Relaxed structures: amorphous Si52Al28P20 oxide

A learned potential made each cell by melting and quenching, and DFT then relaxed it at 0 K.

A cell of the glass, with its volume free (Al10O66P6Si18), relaxed in r2SCAN+rVV10:
100
Lattice="11.3772 0 0 0 11.3772 0 0 0 11.3772" pbc="T T T"
O 1.883 3.376 0.048
O 10.889 10.638 0.048
O 7.425 8.162 0.242
Si 0.294 0.644 0.434
Si 8.199 6.771 0.649
Si 1.536 4.718 0.801
O 10.73 1.887 0.884
Si 10.438 3.486 0.851
O 4.11 6.703 0.919
O 8.987 3.701 1.509
O 0.124 4.461 1.587
O 7.254 5.759 1.571
O 9.425 7.115 1.652
O 6.376 3.121 1.835
O 1.055 0.309 1.851
Si 7.616 4.284 2.016
O 2.71 4.868 1.985
P 3.746 5.983 2.189
O 0.344 7.771 2.736
O 4.914 5.401 2.95
Si 10.171 7.474 3.041
O 3.057 6.999 3.168
O 3.023 9.481 3.297
P 1.038 0.308 3.379
P 6.464 2.769 3.365
Al 1.475 8.758 3.534
O 7.006 1.363 3.561
O 7.542 3.877 3.665
O 2.495 0.631 3.781
O 4.969 11.178 3.819
O 9.501 8.626 3.916
O 0.62 10.297 3.861
O 0.132 1.349 4.009
O 10.073 6.111 4.004
O 5.218 3.006 4.19
Si 3.486 10.712 4.204
Si 6.372 0.112 4.509
O 7.365 10.287 4.492
Al 4.85 4.693 4.603
Si 3.188 6.828 4.813
O 0.25 4.286 4.877
Al 8.866 9.719 5.068
O 3.289 5.278 5.153
P 10.634 5.3 5.191
O 1.788 7.657 5.16
O 4.43 7.645 5.414
O 6.055 5.528 5.501
O 9.835 11.113 5.63
Al 10.939 1.122 5.67
O 3.21 10.494 5.756
O 6.139 0.804 5.942
O 9.305 4.773 5.861
O 11.188 6.349 6.282
Si 5.602 6.86 6.275
O 10.125 2.355 6.516
Si 0.805 7.596 6.517
O 6.758 7.944 6.514
O 0.164 9.002 6.615
O 0.636 0.238 6.799
O 7.541 2.881 6.768
Si 9.055 3.469 6.806
O 8.97 9.135 6.802
Al 2.359 11.274 7.027
Al 10.549 10.315 7.066
O 3.289 1.454 7.217
Si 6.84 1.465 7.226
Si 7.971 8.089 7.584
O 4.371 3.772 7.704
O 4.915 6.403 7.671
O 7.851 0.48 7.928
O 8.6 6.666 7.941
O 1.773 7.515 7.862
P 4.141 2.298 8.159
O 5.578 1.72 8.271
O 2.485 9.971 8.287
O 9.35 4.037 8.38
Si 5.06 5.081 8.602
O 10.256 10.595 8.827
O 0.553 2.94 8.884
O 6.604 4.771 8.906
P 2.074 8.665 8.916
O 7.389 8.733 8.967
Al 8.21 5.432 9.089
Al 8.793 0.286 9.343
Si 10.41 3.086 9.358
O 3.489 2.287 9.514
O 9.595 1.752 9.655
O 0.754 8.902 9.7
O 4.122 5.333 9.862
O 3.087 8.082 9.862
Al 1.805 2.424 10.021
Si 10.77 9.69 10.129
O 9.633 8.591 10.364
Si 8.039 9.077 10.418
O 1.304 0.869 10.614
O 8.057 10.677 10.57
O 10.381 3.986 10.698
O 8.519 5.943 10.702
Al 3.248 6.528 10.726
O 1.675 6.03 11.268

A cell of the glass, with its volume free (Al10O66P6Si18), relaxed in r2SCAN+rVV10:
100
Lattice="11.4394 0 0 0 11.4394 0 0 0 11.4394" pbc="T T T"
O 9.056 9.002 0.041
Si 8.225 5.192 0.149
Si 0.57 0.333 0.168
O 6.699 4.74 0.15
O 6.548 8.71 0.326
Si 5.157 5.084 0.372
O 3.789 1.698 0.481
O 6.4 1.844 0.508
O 1.76 3.878 0.486
O 8.168 6.814 0.485
O 3.636 9.192 0.466
O 7.949 11.255 0.517
P 2.112 9.19 0.582
Si 9.359 10.498 0.636
O 11.393 5.753 0.734
O 4.83 6.552 0.826
O 1.626 10.669 0.801
Al 5.008 8.237 1.071
O 0.24 1.441 1.278
Si 5.056 2.206 1.347
O 4.645 3.838 1.318
O 9.12 4.577 1.337
O 1.72 8.376 1.804
Si 10.542 5.099 1.954
O 9.89 10.299 2.137
Si 11.16 2.227 2.541
O 11.347 3.802 2.529
O 5.179 8.541 2.789
O 5.096 1.904 2.906
O 9.653 1.865 3.086
O 10.294 6.141 3.126
O 5.017 10.917 3.379
Al 1.688 8.636 3.533
Si 10.424 9.979 3.625
O 0.662 10.137 3.639
O 0.394 1.388 3.853
P 4.716 9.487 3.874
Si 4.63 0.935 4.113
O 10.004 8.523 4.103
O 3.193 9.325 4.074
O 3.045 0.803 4.338
O 0.889 7.36 4.327
Si 10.746 7.079 4.36
Si 10.217 1.226 4.496
Al 1.498 0.127 4.558
O 9.809 11.115 4.597
O 6.495 5.555 5.02
O 5.449 9.359 5.181
O 5.46 1.28 5.422
O 8.347 3.831 5.534
O 10.208 6.432 5.72
O 10.33 2.068 5.787
P 7.198 4.767 6.025
O 0.803 11.135 6.048
O 3.825 7.927 6.623
Al 9.069 2.746 6.706
Al 6.254 2.015 6.773
O 6.322 3.778 6.88
Al 5.18 9.027 6.878
O 7.916 1.42 7.047
O 7.99 5.69 7.086
Si 9.436 6.469 7.133
O 6.567 8.299 7.5
Si 0.465 0.004 7.592
O 9.19 8.01 7.568
O 1.521 7.578 7.699
P 3.042 7.312 7.77
O 1.428 1.353 7.856
O 3.398 5.817 7.879
O 4.929 10.466 7.929
O 10.385 0.313 7.976
O 5.397 1.486 8.225
O 9.589 3.254 8.239
Si 7.894 8.707 8.248
O 10.363 5.757 8.258
Al 8.705 0.437 8.367
O 8.09 10.253 8.535
O 1.068 10.281 8.551
P 4.942 0.202 8.879
O 3.378 8.143 9.046
Al 1.647 8.772 9.066
Si 2.231 1.505 9.211
Si 9.999 4.456 9.172
Al 3.007 4.867 9.268
O 3.488 0.438 9.355
O 2.77 3.033 9.476
O 7.741 7.879 9.725
O 8.083 1.26 9.809
O 8.779 4.942 10.132
O 1.726 5.712 10.063
O 11.199 4.032 10.173
O 5.8 11.389 10.161
O 1.267 1.127 10.434
O 4.245 4.624 10.52
O 1.383 8.673 10.804
Si 7.087 0.767 10.932
Si 0.814 4.876 11.09
P 7.826 8.123 11.213
O 10.597 11.081 11.211
Al 3.219 3.235 11.348
